Relaxed structures: amorphous Sn54Hf26Si12W8 oxide

A learned potential made each cell by melting and quenching, and DFT then relaxed it at 0 K.

A cell of the glass, with its volume free (Hf8O67Si4Sn17W3), relaxed in r2SCAN+rVV10:
99
Lattice="10.8308 0 0 0 10.8308 0 0 0 10.8308" pbc="T T T"
O 6.001 7.796 0.014
O 5.039 1.147 0.195
O 0.056 1.568 0.226
O 4.764 5.205 0.302
Sn 8.642 3.98 0.423
O 6.982 10.192 0.426
Si 3.58 1.482 0.742
O 2.957 7.033 0.809
O 2.219 4.54 0.911
O 0.802 8.524 0.977
Hf 0.971 6.253 1.228
Si 6.253 8.95 1.162
Sn 7.538 1.061 1.328
O 10.605 4.345 1.354
Sn 9.498 8.86 1.518
O 2.764 0.304 1.583
Hf 2.922 8.921 1.561
W 4.037 4.483 1.721
O 7.796 5.246 1.73
O 8.748 2.629 1.913
O 3.716 2.667 1.896
O 4.909 9.15 2.013
O 9.975 6.838 2.219
O 7.444 8.392 2.209
O 9.091 10.826 2.154
O 6.218 1.38 2.702
O 5.644 4.129 2.662
O 0.944 2.373 3.118
Si 7.011 4.935 3.081
O 3.499 5.531 3.131
Hf 10.108 3.382 3.21
O 1.424 7.063 3.259
Sn 1.938 0.717 3.46
O 10.138 8.94 3.468
O 2.428 9.491 3.518
O 6.343 6.251 3.805
W 10.624 6.979 4.048
O 8.037 4.196 4.124
O 10.568 5.131 4.188
Sn 6.957 8.207 4.22
Sn 9.337 10.722 4.178
O 7.295 10.256 4.264
O 4.885 8.171 4.415
O 3.626 0.707 4.473
Hf 5.687 0.791 4.462
O 9.228 1.927 4.546
O 0.488 0.114 4.73
Sn 4.402 6.263 4.741
O 8.751 7.333 4.812
Hf 3.426 9.396 5.277
O 6.332 2.149 5.646
Sn 8.035 3.039 5.786
O 3.011 7.336 5.811
O 0.234 7.456 5.807
O 5.103 4.877 5.872
O 5.111 10.251 5.94
O 2.167 4.552 6.075
O 9.327 10.196 6.133
O 6.995 8.381 6.233
O 1.274 1.837 6.428
O 9.901 3.444 6.742
Hf 8.999 8.211 6.748
O 2.215 9.996 6.831
Sn 0.321 10.772 6.855
W 1.038 3.522 6.985
O 7.478 4.194 7.333
Sn 1.902 6.561 7.287
O 0.305 5.382 7.56
Sn 6.18 9.779 7.602
Sn 5.377 4.817 7.799
O 10.586 8.942 7.916
O 7.153 0.68 8.03
O 8.855 6.676 7.999
O 4.578 8.587 8.19
Sn 9.254 4.784 8.259
O 3.514 5.795 8.338
O 4.59 0.366 8.446
O 10.489 0.983 8.431
O 7.733 8.861 8.506
O 1.637 3.455 8.643
Hf 3.123 9.965 8.747
O 4.992 3.253 8.811
O 5.889 6.432 8.785
O 2.138 7.91 8.804
Sn 5.945 1.632 9.271
Sn 7.569 7.193 9.614
O 10.027 3.673 9.739
O 1.356 10.368 9.662
O 7.96 5.184 9.845
Hf 4.138 7.194 9.79
Sn 0.218 8.361 9.77
Si 10.811 0.422 9.932
O 0.461 6.376 10.193
O 2.639 2.062 10.43
O 3.639 9.186 10.525
O 9.882 10.056 10.524
O 7.45 2.315 10.566
Sn 1.028 3.248 10.646
O 9.129 7.739 10.711

A cell of the glass, with its volume free (Hf9O68Si4Sn18W2), relaxed in r2SCAN+rVV10:
101
Lattice="10.9428 0 0 0 10.9428 0 0 0 10.9428" pbc="T T T"
O 4.9 3.485 0.032
Hf 5.848 5.488 0.023
O 3.806 8.595 0.045
Hf 9.062 0.45 0.35
Sn 10.798 5.495 0.346
O 5.102 0.868 0.365
Hf 2.729 6.823 0.412
Sn 7.876 8.271 0.618
O 0.154 1.299 0.664
O 9.041 6.49 0.713
O 7.292 4.14 0.836
Sn 6.525 2.292 0.978
O 1.752 4.98 1.107
Sn 4.546 10.061 1.144
O 9.644 9.692 1.305
O 2.543 10.848 1.443
Hf 3.343 3.61 1.528
O 4.156 5.599 1.56
O 6.648 6.507 1.743
O 6.27 9.083 1.676
Si 1.275 0.91 1.797
O 8.006 1.279 1.791
O 10.136 4.495 2.052
Sn 8.194 5.214 2.269
O 2.551 7.738 2.265
O 1.731 2.362 2.4
O 5.16 2.855 2.526
O 8.472 8.229 2.723
O 0.522 10.876 2.821
Si 9.68 9.352 2.955
O 4.176 9.608 3.078
Hf 2.017 9.565 3.256
Hf 0.752 3.95 3.394
O 2.916 4.261 3.405
Sn 3.231 6.214 3.441
O 1.011 5.917 3.541
Hf 6.602 7.815 3.453
O 0.08 8.534 3.519
O 7.67 3.748 3.647
O 9.141 10.413 4.002
O 7.842 6.232 4.063
O 2.876 0.432 4.26
Sn 5.952 3.026 4.445
O 4.859 7.024 4.396
O 6.489 9.437 4.64
O 5.976 1.107 4.705
O 10.249 3.536 4.663
Sn 4.767 10.584 4.753
O 2.311 8.458 4.925
Sn 0.703 7.185 5.018
O 0.581 0.795 5.363
O 1.849 2.957 5.403
Hf 8.596 4.735 5.357
Si 2.088 1.292 5.457
O 8.305 1.603 5.513
O 4.276 3.439 5.515
O 2.631 6.069 5.467
Sn 8.029 10.534 5.636
O 10.083 6.137 5.716
O 6.677 4.224 5.97
O 8.68 8.557 6.115
Hf 10.085 1.938 6.156
Sn 3.892 7.527 6.281
O 4.199 9.556 6.313
W 2.984 4.165 6.614
O 3.014 0.941 6.726
O 0.317 7.901 6.817
O 8.057 6.156 6.911
O 9.232 3.679 7.044
O 9.618 0.079 7.066
O 4.235 5.485 7.141
O 1.358 4.904 7.195
O 6.896 10.409 7.232
W 9.525 7.44 7.255
O 5.674 7.456 7.427
Sn 6.263 5.48 7.481
O 1.036 10.106 7.912
Sn 3.004 10.262 7.911
O 0.351 2.39 7.951
O 3.196 3.274 8.126
O 3.132 8.185 8.122
Sn 10.66 4.39 8.18
Si 10.435 10.245 8.232
O 5.469 1.74 8.424
O 9.648 8.827 8.558
O 9.967 6.177 8.678
Sn 6.656 0.244 8.968
O 4.912 10.055 9.108
O 6.536 4.81 9.24
Sn 4.892 8.046 9.243
O 2.619 0.645 9.423
O 10.316 0.31 9.541
Sn 4.05 2.119 9.65
Sn 0.895 1.787 9.757
O 4.148 6.239 9.975
O 10.819 3.845 10.099
O 7.635 1.559 10.186
O 6.557 7.402 10.234
O 7.795 9.971 10.396
O 0.923 7.022 10.657
O 2.462 2.688 10.794

A cell of the glass, with its volume free (Hf8O67Si4Sn17W3), relaxed in r2SCAN+rVV10:
99
Lattice="10.961 0 0 0 10.961 0 0 0 10.961" pbc="T T T"
Sn 3.631 1.457 0.013
O 0.77 7.203 0.173
Sn 5.004 4.373 0.35
Sn 8.177 8.648 0.287
O 10.882 2.598 0.418
O 5.247 0.435 0.473
Sn 10.027 5.961 0.636
Si 9.347 2.653 0.746
O 8.784 4.209 1.038
O 3.75 5.886 1.116
Sn 6.905 1.119 1.169
O 3.619 3.164 1.241
Hf 5.184 7.443 1.207
Sn 0.484 8.99 1.186
O 8.135 10.441 1.189
O 6.36 3.091 1.339
O 2.129 1.28 1.45
Hf 1.539 3.398 1.455
O 6.204 5.621 1.573
O 9.764 7.983 1.575
O 0.206 5.005 1.96
O 8.673 1.942 2.103
O 6.971 8.101 2.113
O 10.598 10.622 2.069
O 1.945 9.543 2.529
Hf 7.453 4.402 2.584
O 4.359 8.404 2.679
Sn 1.174 0.513 3.04
O 0.271 2.38 2.976
O 6.742 0.493 3.124
Hf 8.963 10.953 3.207
O 2.107 7.168 3.312
Si 2.948 8.548 3.436
O 1.893 4.023 3.492
Si 7.487 7.96 3.62
O 9.19 4.244 3.812
O 7.919 6.345 3.751
O 8.502 9.166 3.977
W 10.923 3.874 4.125
O 6.681 3.599 4.3
O 2.531 0.704 4.44
O 4.306 4.99 4.381
O 10.716 0.132 4.536
Sn 2.477 5.684 4.522
Sn 6.614 1.586 4.75
O 8.536 1.197 4.854
O 3.153 9.074 4.937
O 6.58 7.939 5.027
O 4.611 1.995 5.076
O 0.511 5.365 5.063
O 10.826 2.805 5.552
Hf 5.135 3.952 5.76
Hf 7.873 6.029 5.803
O 0.325 8.464 5.994
W 3.198 1.045 6.082
Sn 10.028 1.044 6.226
O 2.984 6.595 6.238
O 6.306 10.944 6.151
Sn 7.204 9.157 6.518
O 2.255 2.36 6.636
O 6.129 5.596 6.592
Sn 2.217 8.453 6.629
O 6.52 2.455 6.728
O 8.562 7.583 6.792
O 8.998 4.777 6.86
O 8.896 10.176 6.957
O 2.422 10.586 6.997
O 3.992 4.258 7.356
Si 6.081 1.069 7.464
O 4.475 1.059 7.552
O 9.052 2.02 7.69
Sn 10.237 8.674 7.665
O 0.871 4.03 7.856
Hf 4.543 6.281 7.908
O 10.869 0.277 8.001
O 3.769 8.202 7.99
W 10.323 4.929 8.122
O 6.219 8.499 8.074
O 10.684 6.643 8.173
O 1.17 8.819 8.461
O 6.812 0.434 8.744
Sn 2.656 3.706 8.849
O 2.715 5.845 8.756
Sn 8.868 0.537 8.983
Hf 1.591 10.788 9.045
Sn 4.837 9.207 9.409
O 2.133 1.843 9.517
O 9.123 9.521 9.526
O 5.216 5.783 9.733
O 3.564 10.683 9.678
O 4.453 3.055 9.8
O 9.901 4.662 9.805
O 8.432 1.78 10.591
O 1.832 4.474 10.65
Sn 2.512 6.448 10.615
O 8.534 6.804 10.592
O 0.842 10.221 10.71
O 3.711 8.098 10.774
O 6.189 8.669 10.788

A cell of the glass, with its volume free (Hf9O68Si4Sn18W2), relaxed in r2SCAN+rVV10:
101
Lattice="10.9366 0 0 0 10.9366 0 0 0 10.9366" pbc="T T T"
Sn 9.608 9.686 0.076
O 4.34 6.684 0.445
Sn 7.818 1.922 0.545
O 10.878 0.779 0.703
O 1.338 6.96 0.652
O 6.224 0.661 0.758
Hf 4.017 8.657 0.83
Hf 4.166 1.106 1.089
O 6.061 8.429 1.24
O 6.452 5.471 1.344
O 9.995 8.079 1.268
O 8.546 10.828 1.314
Sn 4.449 4.76 1.444
O 5.127 2.822 1.743
O 2.307 0.332 1.799
W 0.689 7.858 2.115
Sn 6.741 10.151 2.121
O 8.212 2.773 2.306
O 2.57 8.55 2.257
O 4.597 10.208 2.268
Sn 0.518 0.938 2.602
O 2.836 4.473 2.554
O 9.231 5.323 2.83
O 0.304 9.56 2.79
Sn 7.375 4.839 3.042
O 0.668 2.912 3.143
O 3.618 1.622 3.417
O 0.518 6.639 3.369
O 6.638 0.822 3.545
O 5.353 4.646 3.475
Sn 2.98 10.327 3.557
O 9.83 0.442 3.809
Sn 5.388 2.457 3.909
O 6.936 9.279 3.86
Sn 8.402 1.77 4.134
Sn 2.452 3.232 4.109
Hf 10.618 4.766 4.071
O 1.395 0.333 4.345
O 6.957 6.331 4.444
O 7.102 3.292 4.607
O 3.982 6.787 4.82
O 1.752 8.789 4.761
O 9.661 3.16 4.891
Hf 10.757 9.744 4.909
O 4.131 9.557 5.053
O 1.512 4.672 5.173
O 9.495 8.332 5.243
O 4.219 3.574 5.372
Hf 6.141 10.241 5.391
Sn 5.31 5.348 5.506
O 5.163 1.146 5.588
O 9.613 5.52 5.747
O 7.918 0.498 5.837
W 2.972 7.902 5.795
Sn 8.158 7.013 5.914
O 2.179 2.174 5.967
O 6.865 8.595 6.422
O 1.654 6.906 6.474
O 0.424 10.204 6.715
O 6.806 5.277 6.801
O 10 1.597 6.909
Sn 3.969 2.036 6.93
Hf 9.467 3.75 6.88
Sn 1.946 4.922 7.197
O 3.998 5.567 7.226
Hf 1.007 1.028 7.267
Si 8.514 1.011 7.286
O 3.727 8.341 7.41
O 7.889 2.488 7.613
O 0.297 3.9 7.552
O 3.023 0.38 7.772
O 5.73 10.436 7.78
O 8.335 7.366 8.01
O 5.227 2.875 8.077
O 2.626 3.26 8.325
Sn 7.199 9.128 8.383
O 8.46 10.753 8.358
O 8.682 4.798 8.472
Hf 6.705 3.941 8.647
Sn 4.06 9.897 8.741
O 2.162 6.042 8.909
O 10.61 6.501 8.855
Si 9.052 6.273 9.036
O 0.568 1.104 9.153
Hf 4.142 6.473 9.173
O 5.536 8.169 9.371
O 5.967 5.671 9.49
Sn 1.072 7.534 9.689
O 2.983 8.334 9.835
O 0.229 9.307 9.909
Si 2.638 3.258 9.977
O 9.414 2.331 10.324
O 7.899 8.939 10.269
Si 0.041 1.919 10.422
O 6.829 3.178 10.417
O 3.378 1.929 10.472
O 3.577 4.515 10.48
O 8.535 6.374 10.549
O 1.106 3.165 10.618
O 4.176 10.366 10.666
Sn 6.714 6.992 10.925

A cell of the glass, with its volume free (Hf8O69Si4Sn18W3), relaxed in r2SCAN+rVV10:
102
Lattice="11.06 0 0 0 11.06 0 0 0 11.06" pbc="T T T"
O 10.263 0.09 0.079
O 5.102 0.659 0.176
O 2.977 7.817 0.235
O 9.426 5.553 0.417
O 10.911 7.575 0.423
O 4.341 5.564 0.47
Si 3.579 0.188 0.608
O 7.638 10.686 0.572
Hf 5.855 9.616 0.848
Si 6.751 6.593 0.928
O 7.381 2.383 1.03
Hf 0.503 1.375 1.204
Si 3.865 6.905 1.211
O 10.253 3.024 1.443
Sn 8.419 3.986 1.398
O 5.426 7.589 1.362
O 2.719 1.253 1.475
O 6.773 5.09 1.465
O 4.052 10.001 1.536
O 1.069 10.194 1.596
O 7.898 7.487 1.65
Sn 9.778 6.958 2.091
O 0.631 5.841 2.258
Sn 8.406 10.752 2.407
O 9.62 9.108 2.532
O 10.162 0.615 2.702
O 1.311 2.626 2.735
O 3.222 6.772 2.675
O 6.577 9.896 2.826
O 9.221 4.988 2.983
O 5.113 1.591 3.053
Sn 0.02 4.085 3.114
Sn 0.161 9.97 3.426
Hf 2.984 1.73 3.506
O 7.656 0.793 3.949
Hf 1.676 6.716 3.912
O 10.627 7.219 3.926
Si 5.527 2.724 4.145
O 6.954 3.512 4.097
O 4.094 3.552 4.136
O 1.66 8.798 4.245
O 3.686 0.042 4.342
O 1.232 0.394 4.321
O 1.386 4.775 4.51
Hf 5.708 10.758 4.459
O 10.315 2.941 4.695
Sn 8.414 2.329 4.973
O 4.676 8.971 5.058
O 10.036 9.609 5.232
O 5.559 1.745 5.509
O 2.353 2.306 5.543
O 5.89 5.919 5.537
O 3.159 6.279 5.536
O 8.782 5.947 5.62
Hf 2.693 9.924 5.636
Sn 2.915 4.263 5.758
Sn 9.989 7.629 5.753
Sn 0.432 1.532 5.859
O 9.454 1.039 6.105
O 6.837 10.48 6.123
W 7.347 5.187 6.339
O 0.685 7.025 6.262
Sn 4.695 7.411 6.32
O 7.785 3.43 6.58
Sn 8.782 10.338 6.739
O 1.323 10.911 6.799
O 2.991 8.411 7.046
O 4.143 10.866 6.972
O 4.394 3.787 7.07
O 8.748 8.318 7.108
Sn 4.359 1.825 7.257
O 1.74 4.693 7.404
O 5.983 8.246 7.574
Sn 2.042 6.716 7.671
O 0.276 2.132 7.752
O 7.225 5.89 7.92
Sn 5.699 10.209 8.08
O 4.011 6.321 8.224
O 10.026 10.865 8.435
O 2.767 1.727 8.473
O 7.67 10.113 8.459
O 5.703 1.139 8.586
Sn 1.223 0.311 8.798
Sn 1.421 3.292 8.923
O 9.405 6.676 8.936
Hf 7.56 7.885 8.941
O 0.9 9.476 9.253
O 1.133 6.883 9.441
O 10.946 4.476 9.602
O 8.14 1.307 9.718
O 5.885 3.712 9.652
Sn 4.4 4.966 9.658
O 5.836 9.278 9.924
W 8.979 10.744 9.977
O 2.699 4.147 10.087
W 10.59 6.152 10.103
O 8.81 8.913 10.207
O 0.877 1.766 10.297
Sn 6.389 1.975 10.402
O 6.809 6.715 10.375
O 2.67 10.686 10.459
Hf 1.413 8.957 11.051

A cell of the glass, with its volume free (Hf9O69Si3Sn18W3), relaxed in r2SCAN+rVV10:
102
Lattice="10.9567 0 0 0 10.9567 0 0 0 10.9567" pbc="T T T"
O 9.946 5.198 0.075
O 1.727 2.314 0.222
O 3.836 5.478 0.222
Sn 5.815 9.855 0.193
Sn 8.043 4.425 0.354
O 4.043 8.852 0.491
Sn 10.622 9.68 0.507
O 9.727 7.93 0.587
O 7.426 0.942 0.783
Sn 5.634 1.834 0.908
O 6.322 3.709 0.931
O 1.605 6.289 1.245
O 1.505 9.072 1.16
O 4.085 2.89 1.413
O 7.127 9.199 1.492
O 4.97 0.099 1.696
Sn 7.981 7.483 1.662
O 0.319 3.449 1.878
Hf 4.769 4.994 1.891
Hf 2.251 2.761 2.218
O 6.557 6.123 2.153
O 10.077 10.138 2.403
O 8.678 4.442 2.549
O 4.11 6.778 2.734
Hf 1.924 7.328 2.873
O 3.075 4.471 2.982
O 2.523 1.083 3.182
O 8.715 7.023 3.503
O 3.049 8.968 3.477
Sn 4.048 10.75 3.48
Sn 10.359 3.859 3.619
O 5.753 4.041 3.563
O 0.406 5.885 3.684
O 0.227 8.249 3.83
Sn 7.363 5.351 3.85
O 1.35 3.206 4.21
W 10.156 9.916 4.209
O 5.533 1.116 4.317
O 9.378 2.25 4.253
O 5.478 9.48 4.251
Sn 4.444 7.705 4.516
O 8.512 10.613 4.619
O 0.379 0.126 4.764
O 2.636 6.68 4.788
O 6.341 6.914 4.911
Sn 2.743 4.669 4.961
W 10.397 6.818 5.095
Hf 5.677 2.974 5.247
O 3.147 10.883 5.312
Sn 1.929 1.526 5.449
O 10.192 4.806 5.448
O 3.59 2.72 5.491
O 7.364 4.254 5.525
Hf 6.586 10.643 5.515
O 9.927 8.72 5.715
O 4.569 4.951 5.838
O 8.653 6.573 6.026
Sn 9.303 1.674 6.135
Si 7.266 7.404 6.201
O 7.193 1.504 6.324
O 0.339 2.351 6.365
O 7.201 8.967 6.431
O 0.468 6.746 6.473
O 4.394 8.303 6.523
O 2.098 4.467 6.951
O 1.486 9.217 7
Sn 3.281 10.006 7.074
O 5.249 0.04 7.181
O 9.75 0.104 7.217
O 9.155 3.198 7.384
O 5.888 3.392 7.406
Hf 0.088 4.147 7.358
O 2.326 0.853 7.533
O 6.707 6.613 7.544
Hf 7.823 4.681 7.57
Sn 4.049 4.401 7.723
Hf 10.667 9.436 7.724
Hf 5.969 1.531 8.326
O 9.694 5.414 8.308
Sn 5.133 7.706 8.366
O 9.378 8.201 8.583
O 4.164 6.059 8.698
O 3.982 2.715 8.874
O 0.486 2.793 8.938
O 3.69 9.153 8.863
O 7.744 1.314 9.15
Sn 2.242 1.772 9.297
O 7.378 4.257 9.405
O 6.293 8.72 9.596
O 0.631 9.468 9.674
Sn 9.47 6.755 9.822
O 1.508 4.908 9.933
O 2.217 7.401 9.98
O 5.316 0.72 10.138
O 2.62 0.038 10.268
W 2.553 9.177 10.479
O 9.713 0.189 10.575
Si 8.523 1.261 10.568
Sn 0.185 3.61 10.804
Si 2.357 5.984 10.796
O 7.739 6.446 10.861
O 9.215 2.717 10.95
